Relaxed structures: amorphous SiO2/HfO2 with an oxide layer of 75% Gd and 25% P

Each slab has the added oxide between SiO2 below and HfO2 above. Learned potentials melted, quenched and relaxed it. DFT then relaxed only its middle, for up to 12 steps.

A slab (Gd6Hf24O110P2Si24), relaxed in r2SCAN:
166
Lattice="10.5 0 0 0 10.5 0 0 0 29" pbc="T T F"
O 6.674 5.241 5.208
O 9.338 4.465 5.349
O 8.583 6.984 5.438
O 5.724 2.921 5.453
O 5.652 0.36 5.582
O 0.932 2.723 5.725
O 3.814 4.537 5.663
O 0.122 8.522 5.68
O 7.84 9.416 5.676
Si 8.158 5.497 5.838
O 5.369 8.294 5.828
O 1.144 0.239 5.923
Si 5.435 4.437 5.907
O 3.397 1.702 6.016
O 3.029 6.829 6.045
Si 9.041 8.372 6.094
Si 5.002 1.686 6.199
Si 6.322 9.556 6.242
Si 0.051 3.935 6.303
Si 1.845 1.586 6.425
O 1.177 5.092 6.525
Si 1.333 9.261 6.527
Si 2.759 5.348 6.626
O 2.973 9.179 6.57
Si 4.019 7.942 6.66
O 5.596 4.886 7.469
O 8.157 5.403 7.466
O 5.412 1.902 7.744
O 9.838 3.473 7.698
O 8.956 8.503 7.716
O 6.14 9.698 7.86
O 1.737 1.59 8.045
O 4.577 7.365 8.097
O 0.969 8.95 8.083
O 3.217 5.222 8.209
Si 8.679 4.283 8.516
Si 4.744 5.787 8.522
Si 9.995 9.21 8.729
O 9.903 0.354 8.778
O 7.448 3.324 8.974
Si 6.166 2.327 9.101
Si 0.753 1.177 9.264
Si 5.978 9.947 9.539
O 6.656 0.928 9.784
O 4.972 3.088 9.886
O 4.393 10.197 9.933
O 9.338 4.662 9.965
O 0.208 2.428 10.098
O 5.02 5.597 10.076
O 1.749 0.29 10.183
O 9.958 8.617 10.18
O 6.637 8.842 10.613
Si 4.285 4.269 10.722
O 2.657 4.62 10.703
Si 3.239 0.37 10.882
Si 9.855 3.466 10.976
O 0.675 6.674 11.364
O 3.444 1.819 11.545
Si 10.224 8.003 11.629
Si 1.545 5.361 11.678
O 8.861 2.826 12.038
O 0.506 4.117 12.005
Si 7.072 8.046 12.069
O 6.553 6.472 12.198
O 8.72 7.825 12.18
O 2.994 9.899 12.184
O 4.655 4.136 12.291
O 0.596 8.999 12.572
O 2.367 5.426 13.037
Si 1.626 10.154 13.011
O 1.065 1.17 13.169
Gd 2.696 2.999 13.222
O 6.539 8.767 13.41
Hf 5.682 5.339 13.503
Gd 9.83 2.513 13.94
O 4.512 6.778 14.156
O 6.573 3.589 14.487
O 2.283 9.826 14.575
O 9.927 9.667 14.768
Hf 2.786 6.033 14.894
O 0.838 6.692 14.858
O 3.781 4.224 14.969
O 8.984 4.472 15.016
O 3.156 1.665 15.122
O 1.04 3.586 15.078
O 8.485 1.186 15.27
O 6.797 5.991 15.266
Gd 5.806 8.159 15.386
Si 7.438 4.521 15.523
P 3.166 0.192 15.564
O 4.623 10.24 15.573
P 8.951 10.277 15.722
Gd 6.177 1.733 15.992
Hf 0.061 5.254 16.041
O 7.7 9.426 16.049
Gd 0.942 8.551 16.198
O 2.979 7.541 16.253
Hf 2.99 3.325 16.695
O 2 5.228 16.764
O 2.407 0.029 16.874
O 7.3 3.785 16.964
O 9.692 10.323 17.106
O 10.247 6.977 17.246
O 4.584 2.206 17.379
O 9.916 4.269 17.723
O 4.098 4.758 17.689
O 6.827 0.652 17.764
O 4.938 7.603 17.826
Hf 3.118 6.606 18.099
O 7.731 7.681 18.216
O 1.797 2.718 18.348
Hf 8.06 9.57 18.343
O 1.627 8.458 18.549
Hf 8.166 4.047 18.883
Gd 1.969 0.221 19.142
O 6.718 5.403 19.245
Hf 10.496 7.38 19.2
Hf 5.498 0.841 19.288
Hf 0.626 4.038 19.311
Hf 5.118 4.08 19.279
O 1.516 5.889 19.295
Hf 6.103 7.391 19.343
O 6.666 2.742 19.36
O 3.927 10.034 19.569
O 9.561 9.225 19.674
O 6.547 9.485 19.651
O 9.507 2.78 19.77
O 9.416 5.699 19.792
O 4.278 6.033 19.812
O 4.133 2.37 19.866
O 0.209 0.68 21.401
O 5.457 0.671 21.396
O 0.202 4.189 21.398
O 5.451 4.175 21.391
O 0.21 7.694 21.408
O 5.459 7.67 21.399
O 2.928 0.678 21.593
O 8.178 0.678 21.597
O 2.922 4.178 21.584
O 8.175 4.184 21.591
O 2.929 7.68 21.596
O 8.181 7.683 21.603
Hf 4.038 2.429 21.873
Hf 9.288 2.433 21.878
Hf 4.042 5.927 21.875
Hf 9.293 5.933 21.887
Hf 4.044 9.428 21.88
Hf 9.296 9.433 21.892
Hf 1.455 0.681 22.986
Hf 6.704 0.676 22.984
Hf 1.454 4.181 22.981
Hf 6.7 4.177 22.979
Hf 1.46 7.683 22.991
Hf 6.705 7.675 22.988
O 0.154 2.44 23.352
O 2.598 2.432 23.403
O 5.403 2.428 23.35
O 7.845 2.429 23.403
O 0.161 5.937 23.361
O 2.604 5.927 23.402
O 5.407 5.92 23.353
O 7.85 5.926 23.412
O 0.16 9.441 23.372
O 2.603 9.433 23.408
O 5.408 9.424 23.357
O 7.85 9.429 23.414

A slab (Gd6Hf24O110P2Si24), relaxed in r2SCAN:
166
Lattice="10.5 0 0 0 10.5 0 0 0 29" pbc="T T F"
O 9.456 5.36 5.018
O 6.75 5.894 5.039
O 4.896 7.964 5.013
O 4.37 0.25 5.314
O 0.571 7.324 5.314
O 1.628 4.806 5.4
O 2.514 9.02 5.415
O 4.18 5.397 5.472
Si 5.356 6.507 5.633
Si 4.083 9.208 5.738
O 6.089 2.103 5.781
O 3.513 2.834 5.759
Si 8.049 5.33 5.844
Si 0.357 5.767 5.753
O 0.042 10.028 5.768
Si 1.043 8.726 5.974
Si 4.574 1.642 6.132
Si 3.06 4.377 6.073
O 7.927 3.803 6.353
O 8.487 1.21 6.55
Si 7.349 2.369 6.761
Si 9.803 0.37 6.972
O 8.207 6.273 7.165
O 5.62 6.753 7.215
O 4.476 9.098 7.319
O 0.142 5.611 7.374
O 1.114 8.47 7.567
O 4.504 1.344 7.737
O 0.369 1.413 7.677
O 2.906 4.525 7.696
O 9.441 9.755 8.101
Si 4.758 7.742 8.153
O 6.78 2.412 8.297
Si 9.351 6.058 8.279
O 3.315 7.041 8.319
Si 0.017 8.71 8.725
Si 5.574 1.516 8.927
Si 3.363 5.503 8.912
O 9.715 7.367 9.117
Si 0.701 1.981 9.207
O 10.241 3.264 9.244
O 2.299 2.183 9.274
O 8.55 5.079 9.283
O 4.834 5.117 9.374
O 6.06 0.113 9.511
O 5.687 8.021 9.453
O 4.838 2.321 10.143
O 0.771 9.12 10.069
Si 9.255 4.002 10.269
O 2.373 5.502 10.256
Si 6.05 9.273 10.439
Si 3.274 2.099 10.572
O 0.392 1.402 10.743
Gd 6.313 4.957 10.911
O 8.021 3.324 11.038
O 3.097 0.653 11.255
O 10.165 4.838 11.336
O 7.391 9.229 11.285
O 4.808 9.239 11.484
O 2.904 3.299 11.574
Si 0.748 8.729 11.636
Si 2.851 4.936 11.703
O 7.925 6.201 11.808
O 10.464 7.382 12.035
O 4.388 5.405 12.085
O 2.282 8.746 12.132
Si 9.472 6.1 12.183
Si 3.495 9.854 12.15
Si 0.247 1.077 12.34
O 10.46 9.963 12.34
O 9.329 1.61 12.936
Gd 8.061 10.176 13.085
O 6.191 3.955 13.155
O 2.246 5.154 13.2
O 1.468 1.374 13.37
Gd 8.292 3.558 13.374
O 9.523 5.441 13.68
O 3.759 10.214 13.677
Hf 4.49 4.444 13.932
O 3.737 2.651 14.289
O 6.5 0.21 14.49
O 9.309 9.103 14.46
Si 2.293 1.979 14.691
Gd 0.793 5.143 14.947
O 1.342 3.103 15.31
Hf 4.825 10.389 15.316
O 8.277 3.393 15.551
O 4.804 5.489 15.599
O 4.7 8.443 15.691
O 2.771 0.807 15.84
O 10.455 7.355 15.777
P 9.412 8.514 15.84
O 7.438 5.646 16.261
O 2.273 6.096 16.282
O 7.989 8.236 16.317
Hf 6.058 7.173 16.534
Gd 1.916 8.366 16.495
P 8.279 4.435 16.648
O 10.285 9.502 16.746
O 9.8 4.832 16.844
O 3.865 3.121 17.325
Hf 3.575 5.038 17.361
O 5.07 0.514 17.451
Hf 3.243 1.366 17.921
O 7.771 3.873 17.969
O 5.931 8.567 17.991
O 8.484 0.526 18.051
O 1.216 1.953 18.065
O 5.013 6.255 18.142
O 1.462 7.37 18.322
Hf 10.422 0.377 18.436
O 8.997 6.867 18.386
O 2.054 9.9 18.44
Hf 0.175 5.763 18.5
Hf 6.725 0.145 18.719
O 2.065 4.666 18.746
O 10.202 4.161 19.644
Hf 5.442 7.615 19.666
O 10.231 9.314 19.68
Hf 1.406 2.979 19.812
O 3.126 1.809 19.909
Hf 8.707 7.953 19.919
Hf 1.642 8.457 19.93
Gd 8.162 3.469 20.023
O 7.02 9.117 20.017
O 6.902 1.52 20.124
O 10.423 1.526 20.192
O 7.013 6.534 20.249
O 3.478 7.615 20.206
O 0.063 6.864 20.323
O 1.667 5.027 21.829
O 5.173 5.028 21.831
O 8.667 5.024 21.833
O 1.667 10.277 21.829
O 5.176 10.277 21.83
O 8.667 10.275 21.833
O 1.666 2.3 22.022
O 5.169 2.302 22.024
O 8.666 2.3 22.03
O 1.668 7.551 22.021
O 5.171 7.552 22.025
O 8.669 7.551 22.027
Hf 3.418 1.188 22.313
Hf 6.917 1.184 22.318
Hf 10.416 1.185 22.316
Hf 3.419 6.438 22.313
Hf 6.92 6.435 22.317
Hf 10.417 6.436 22.315
Hf 1.668 3.771 23.411
Hf 5.168 3.771 23.413
Hf 8.667 3.771 23.416
Hf 1.67 9.021 23.412
Hf 5.172 9.021 23.414
Hf 8.67 9.02 23.416
O 3.416 2.624 23.837
O 6.915 2.621 23.843
O 10.418 2.623 23.84
O 3.417 5.064 23.783
O 6.918 5.061 23.79
O 10.416 5.063 23.787
O 3.419 7.874 23.838
O 6.92 7.87 23.843
O 10.421 7.873 23.839
O 3.419 10.314 23.782
O 6.919 10.311 23.792
O 10.418 10.313 23.788

A slab (Gd6Hf24O110P2Si24), relaxed in r2SCAN:
166
Lattice="10.5 0 0 0 10.5 0 0 0 30" pbc="T T F"
O 3.771 7.743 5.454
O 9.585 5.311 5.557
O 9.933 0.17 5.732
O 9.465 2.635 5.68
O 1.26 6.575 5.731
O 5.697 9.625 5.734
O 1.648 9.165 5.832
O 7.476 1.032 6.095
O 9.752 8.157 6.11
O 6.062 6.858 6.225
Si 2.315 7.725 6.15
Si 5.131 8.196 6.241
Si 10.224 6.617 6.295
Si 9.016 1.282 6.448
O 4.958 1.707 6.431
Si 0.182 9.459 6.448
Si 9.757 3.975 6.486
Si 6.038 0.501 6.557
O 5.662 4.224 6.799
O 0.708 3.971 7.203
Si 4.71 3.021 7.369
O 3.136 3.356 7.397
Si 5.891 5.716 7.399
O 8.655 4.036 7.674
O 2.402 7.455 7.76
O 4.741 8.423 7.812
O 9.818 6.382 7.867
O 0.458 9.829 8.024
O 6.136 0.165 8.117
O 9.345 1.273 8.069
Si 1.774 3.389 8.268
O 4.539 5.926 8.291
O 7.151 5.95 8.388
Si 8.667 5.42 8.508
Si 3.788 7.325 8.567
O 1.317 1.88 8.699
Si 0.189 0.711 8.857
O 5.104 2.772 8.913
O 2.063 4.509 9.411
O 4.17 10.041 9.73
Si 5.798 10.3 9.657
O 8.983 5.304 10.064
O 3.253 7.005 10.091
O 10.407 0.582 10.42
O 6.111 1.152 10.544
Si 5.027 2.358 10.465
Si 2.348 5.685 10.486
O 6.402 9.131 10.673
O 3.583 1.699 10.98
O 0.899 6.263 10.993
Si 3.536 0.057 11.143
Si 10.003 5.262 11.299
O 5.3 3.609 11.428
O 0.139 3.817 11.45
O 2.07 9.966 11.358
O 3.035 4.963 11.777
Si 0.56 10.498 11.787
Si 6.005 9.294 12.287
O 10.202 9.264 12.265
O 4.537 10.02 12.304
Si 4.326 4.25 12.572
O 9.461 6.025 12.598
O 0.848 1.058 12.992
Gd 0.453 7.469 13.028
O 7.185 10.155 13.016
Gd 1.401 3.278 13.064
O 5.757 7.949 13.189
O 5.196 5.412 13.269
O 3.601 3.244 13.56
Si 5.259 6.736 14.166
O 7.96 1.995 14.338
O 1.55 5.708 14.31
Si 7.206 0.543 14.393
O 5.572 0.868 14.519
O 10.49 3.048 14.629
O 3.652 6.968 14.729
O 0.624 8.729 14.938
O 3.147 0.359 15.084
Gd 0.865 0.583 15.252
Si 9.091 2.719 15.334
P 2.618 5.973 15.342
O 6.129 6.577 15.49
P 4.571 0.289 15.553
O 7.732 10.157 15.657
O 3.319 4.726 15.847
O 4.992 9.423 16.015
O 8.49 3.986 16.201
O 9.539 1.493 16.298
Gd 6.869 8.317 16.54
O 1.918 6.615 16.618
O 4.776 1.329 16.735
O 8.995 7.095 16.715
Hf 0.256 8.012 16.694
O 1.953 2.115 16.781
Hf 3.577 3.009 16.947
O 0.346 9.843 17.421
Hf 8.391 5.303 17.646
Gd 8.735 0.609 18.1
O 6.803 9.69 18.414
O 3.678 4.63 18.453
O 6.814 4.509 18.644
O 6.939 7.041 18.558
Gd 1.803 0.692 18.744
O 6.934 1.821 18.713
O 0.453 7.3 18.651
O 3.681 9.933 18.701
O 3.711 2.103 18.793
O 3.713 7.178 18.835
O 10.417 1.807 18.917
O 9.668 4.624 18.949
Hf 2.034 6.095 18.942
Hf 5.335 0.534 19.027
Hf 5.332 5.88 19.187
O 8.983 9.589 19.841
O 1.721 4.475 20.052
Hf 7.165 8.47 20.139
Hf 6.88 3.14 20.192
Hf 0.007 3.219 20.202
Hf 3.463 3.37 20.311
Hf 10.497 8.398 20.313
Hf 3.571 8.661 20.262
O 1.669 9.574 20.298
O 5.416 9.685 20.528
O 5.216 4.466 20.585
O 5.306 1.905 20.712
O 1.838 2.05 20.726
O 1.926 7.094 20.719
O 5.423 7.18 20.723
O 8.701 2.438 20.77
O 8.787 7.255 20.78
O 0.052 3.165 22.372
O 3.558 3.164 22.366
O 7.056 3.165 22.369
O 0.057 8.416 22.383
O 3.559 8.417 22.383
O 7.06 8.419 22.384
O 0.056 0.638 22.57
O 3.557 0.637 22.569
O 7.057 0.638 22.577
O 0.058 5.89 22.57
O 3.558 5.89 22.566
O 7.057 5.893 22.571
Hf 1.807 1.754 22.853
Hf 5.306 1.753 22.854
Hf 8.806 1.756 22.858
Hf 1.808 7.007 22.863
Hf 5.307 7.008 22.863
Hf 8.808 7.008 22.864
Hf 0.056 4.419 23.956
Hf 3.557 4.417 23.951
Hf 7.055 4.417 23.955
Hf 0.057 9.672 23.965
Hf 3.556 9.671 23.966
Hf 7.057 9.67 23.969
O 1.808 3.126 24.322
O 5.305 3.123 24.323
O 8.803 3.125 24.33
O 1.807 8.378 24.337
O 5.308 8.375 24.338
O 8.809 8.378 24.34
O 1.806 0.321 24.387
O 5.303 0.319 24.39
O 8.808 0.321 24.391
O 1.808 5.566 24.384
O 5.304 5.565 24.384
O 8.806 5.566 24.384

A slab (Gd6Hf24O110P2Si24), relaxed in r2SCAN:
166
Lattice="10.5 0 0 0 10.5 0 0 0 30" pbc="T T F"
O 0.125 0.099 5.414
O 0.422 7.996 5.471
O 2.744 9.601 5.62
O 8.546 9.056 5.717
O 8.246 1.367 5.838
Si 1.164 9.407 5.879
O 7.656 3.997 6.022
O 8.871 6.288 5.981
Si 9.131 0.048 6.12
Si 9.46 7.758 6.201
O 4.395 0.877 6.57
O 6.388 6.367 6.558
O 4.925 8.612 6.635
Si 7.792 2.586 6.828
Si 7.702 5.45 6.757
Si 3.871 9.848 6.805
O 3.899 6.18 7.278
Si 5.206 7.167 7.318
O 3.931 3.467 7.382
O 6.352 2.299 7.481
O 1.158 9.436 7.491
Si 4.771 2.083 7.613
O 9.299 10.493 7.75
O 9.624 7.905 7.837
O 8.867 2.793 8.039
Si 3.706 4.853 8.213
Si 10.282 9.322 8.297
O 7.91 5.144 8.362
O 3.472 9.816 8.393
O 2.251 5.004 8.912
O 5.641 7.363 8.883
O 4.45 1.598 9.127
Si 8.786 3.986 9.15
O 4.815 4.945 9.413
O 10.262 4.517 9.613
Si 3.788 0.236 9.699
O 9.989 9.326 9.879
Si 5.353 6.328 10.111
Si 1.264 4.776 10.174
O 2.379 0.48 10.435
O 7.928 3.643 10.468
O 7.685 0.09 10.716
O 4.962 10.156 10.683
O 6.652 5.946 11.007
O 1.594 6.145 11.004
O 4.183 7.007 11.023
Si 9.24 10.15 11.063
O 1.676 3.558 11.197
O 10.342 0.806 11.381
Si 7.381 4.628 11.64
Si 6.288 10.401 11.558
Si 1.375 0.246 11.693
Si 2.943 6.424 11.897
O 1.204 9.13 11.864
O 3.951 2.558 12.184
O 9.017 9.282 12.428
Si 2.697 3.559 12.486
O 6.313 3.806 12.515
O 3.447 5.016 12.49
O 6.135 1.161 12.609
O 8.655 5.019 12.558
O 6.427 9.17 12.628
Si 5.376 2.578 12.918
O 10.406 6.99 12.856
O 1.934 0.825 13.05
O 2.495 7.369 13.141
Si 1.035 8.121 13.103
Si 7.817 8.79 13.41
Si 9.18 6.195 13.547
O 7.919 7.213 13.673
O 2.053 3.391 13.95
O 5.193 2.531 14.529
O 0.743 8.887 14.513
O 10.111 2.25 14.729
O 7.852 9.495 14.856
O 9.687 5.729 14.995
Gd 1.427 0.651 15.099
Gd 6.229 0.484 15.335
Gd 0.67 4.162 15.463
O 3.706 0.535 15.701
O 7.795 1.899 15.806
P 9.294 1.84 15.977
Hf 3.897 2.571 16.09
O 9.767 0.391 16.238
O 3.444 4.621 16.152
Gd 9.998 8.666 16.314
O 1.936 2.477 16.591
O 1.478 6.089 16.836
O 3.844 6.985 16.76
P 2.992 5.777 17.017
O 1.394 9.55 17.03
O 9.739 2.851 17.053
Gd 3.641 9.184 17.166
O 5.81 9.865 17.157
O 5.285 2.32 17.411
O 2.907 5.268 18.535
Gd 0.968 2.566 18.665
O 10.396 8.017 18.654
O 2.563 0.73 18.804
O 10.289 0.738 18.838
O 7.729 7.964 18.794
O 7.416 1.008 18.938
O 7.772 4.596 18.883
O 0.175 4.655 18.911
O 5.304 4.651 18.9
O 5.206 7.906 18.914
Hf 6.486 2.922 18.983
O 2.502 8.102 18.955
Hf 6.504 9.618 18.995
Hf 1.086 6.377 19.179
Hf 1.094 9.748 19.179
Hf 6.419 6.271 19.328
O 4.863 9.994 20.14
O 4.937 2.621 20.261
Hf 8.951 0.992 20.367
Hf 3.627 1.083 20.434
Hf 9.155 4.479 20.368
Hf 3.85 4.551 20.35
Hf 3.83 8.032 20.435
Hf 9.039 8.033 20.403
O 10.065 2.69 20.494
O 10.172 6.354 20.646
O 2.458 2.888 20.678
O 10.164 9.674 20.691
O 7.603 2.819 20.813
O 2.4 6.238 20.804
O 4.943 6.264 20.765
O 7.62 9.691 20.822
O 7.649 6.318 20.881
O 2.4 9.765 20.895
O 3.538 1.023 22.483
O 8.79 1.024 22.495
O 3.538 4.53 22.488
O 8.79 4.526 22.496
O 3.538 8.022 22.485
O 8.791 8.021 22.495
O 1.011 1.022 22.681
O 6.263 1.024 22.685
O 1.009 4.526 22.676
O 6.264 4.524 22.686
O 1.008 8.02 22.682
O 6.262 8.024 22.688
Hf 2.127 2.775 22.963
Hf 7.38 2.774 22.976
Hf 2.129 6.274 22.968
Hf 7.38 6.276 22.979
Hf 2.126 9.772 22.965
Hf 7.378 9.774 22.977
Hf 4.788 1.022 24.07
Hf 10.046 1.022 24.076
Hf 4.792 4.524 24.073
Hf 10.046 4.523 24.077
Hf 4.788 8.023 24.074
Hf 10.043 8.021 24.08
O 3.495 2.775 24.438
O 3.494 6.282 24.447
O 3.495 9.775 24.438
O 8.751 9.775 24.449
O 0.693 2.776 24.493
O 5.937 2.774 24.497
O 8.75 2.774 24.45
O 0.692 6.269 24.5
O 5.936 6.272 24.501
O 8.748 6.279 24.456
O 0.694 9.77 24.498
O 5.937 9.774 24.501

A slab (Gd6Hf24O110P2Si24), relaxed in r2SCAN:
166
Lattice="10.5 0 0 0 10.5 0 0 0 30" pbc="T T F"
O 7.008 1.477 5.477
O 7.602 4.289 5.51
O 7.91 9.407 5.562
O 3.692 1.853 5.677
O 8.846 6.849 5.736
O 3.615 4.779 5.778
O 2.352 7.379 5.853
O 5.194 10.15 5.881
O 0.074 8.82 6.086
Si 6.789 10.482 6.122
Si 7.038 2.917 6.247
O 2.514 9.981 6.179
Si 9.007 8.393 6.288
Si 3.836 0.393 6.431
Si 3.943 3.288 6.432
Si 7.943 5.652 6.383
Si 2.973 6.073 6.6
Si 1.629 8.667 6.574
O 6.534 6.389 6.695
O 5.534 3.272 6.788
O 8.116 2.613 7.413
O 1.665 5.462 7.351
O 4.109 6.675 7.606
O 2.869 3.189 7.662
O 8.678 5.124 7.746
O 6.96 10.434 7.742
O 8.649 8.45 7.887
O 3.984 0.674 8.037
O 0.127 3.354 7.965
Si 5.672 6.67 8.026
Si 1.584 4.051 8.13
O 1.655 8.47 8.2
Si 9.042 3.619 8.261
O 6.181 8.06 8.722
Si 7.398 9.168 8.662
O 5.913 5.393 8.994
Si 3.511 0.818 9.569
O 1.725 4.43 9.698
Si 1.779 8.799 9.79
O 2.287 10.318 9.85
O 8.93 3.542 9.855
O 2.943 2.214 10.042
O 7.592 9.682 10.14
Si 5.708 4.647 10.407
O 0.298 8.699 10.493
O 4.748 0.522 10.589
O 6.506 3.24 10.596
Si 2.721 3.671 10.722
O 4.142 4.452 10.663
O 2.839 7.978 10.774
Si 8.06 3.057 11.133
O 8.332 1.441 11.246
O 6.353 5.61 11.535
Si 7.744 10.493 11.507
Si 10.393 9.141 12.007
Si 4.856 0.381 12.198
O 2.138 3.438 12.167
Si 3.468 8.078 12.296
O 8.798 9.506 12.276
O 6.423 0.023 12.456
O 8.456 3.741 12.511
O 4.677 7.082 12.647
O 3.927 9.619 12.624
O 0.835 10.248 12.581
Si 5.636 5.8 12.98
O 10.318 7.776 12.957
O 4.334 1.706 13.058
Gd 1.613 1.643 13.294
O 4.809 4.447 13.414
O 2.355 7.652 13.375
O 6.792 6.113 14.044
Si 0.965 7.266 14.033
Si 4.257 3.086 14.063
Gd 8.194 7.82 14.063
O 0.538 5.789 14.443
O 0.131 2.574 14.515
Gd 9.161 4.184 14.534
O 2.843 3.087 14.806
O 5.322 2.632 15.275
O 8.411 9.694 15.307
O 2.113 0.661 15.372
O 0.759 8.11 15.447
O 6.395 8.322 15.395
O 8.833 6.542 15.812
O 7.532 3.575 16.013
P 7.124 9.517 16.115
O 6.218 0.192 16.206
Hf 1.223 2.684 16.276
P 6.089 3.44 16.42
Hf 1.065 9.874 16.489
O 0.022 4.277 16.555
O 5.434 4.802 16.597
Hf 0.265 6.201 16.633
Gd 4.147 0.892 16.823
Gd 6.774 6.571 16.864
O 0.155 1.144 17.025
O 2.236 6.085 16.98
O 7.455 8.846 17.476
O 2.721 9.668 17.533
O 2.665 2.334 17.639
O 5.796 2.576 17.663
O 10.335 9.467 18.084
O 10.26 6.894 18.476
O 5.048 7.001 18.474
Hf 3.312 5.973 18.555
O 4.855 0.01 18.812
O 0.175 2.926 18.897
O 3.998 4.093 18.931
Hf 10.273 0.802 19.034
O 7.628 6.716 18.957
Hf 8.793 8.47 19.081
O 8.208 0.187 19.27
O 7.57 3.74 19.293
O 2.462 7.739 19.526
Hf 3.144 9.632 19.524
O 1.73 0.574 19.725
Hf 5.697 3.492 19.719
Gd 2.242 2.985 19.777
O 1.925 5.228 19.826
Hf 9.251 3.57 20.177
Hf 0.759 6.834 20.234
Hf 6.092 7.098 20.188
Hf 6.378 10.443 20.189
O 7.304 8.69 20.487
O 5.392 1.762 20.645
O 10.138 8.52 20.619
O 5.424 5.256 20.697
O 9.982 5.297 20.725
O 4.827 8.816 20.65
O 9.758 1.727 20.77
O 3.336 3.467 22.289
O 8.585 3.457 22.29
O 3.335 6.976 22.293
O 8.585 6.96 22.294
O 3.335 10.473 22.296
O 8.585 10.456 22.295
O 0.615 3.464 22.491
O 5.864 3.464 22.485
O 0.613 6.969 22.493
O 5.864 6.968 22.487
O 0.615 10.467 22.491
O 5.865 10.465 22.489
Hf 4.749 1.715 22.774
Hf 10 1.714 22.777
Hf 4.753 5.216 22.771
Hf 10.002 5.213 22.776
Hf 4.748 8.717 22.778
Hf 9.998 8.716 22.78
Hf 2.09 3.467 23.878
Hf 7.337 3.459 23.875
Hf 2.087 6.97 23.88
Hf 7.336 6.96 23.878
Hf 2.085 10.469 23.883
Hf 7.334 10.46 23.88
O 8.63 1.708 24.248
O 3.386 5.22 24.244
O 8.634 5.204 24.248
O 0.94 1.719 24.307
O 3.383 1.722 24.251
O 6.188 1.713 24.302
O 0.945 5.219 24.302
O 6.192 5.213 24.299
O 0.938 8.721 24.309
O 3.381 8.721 24.253
O 6.187 8.712 24.306
O 8.63 8.705 24.254
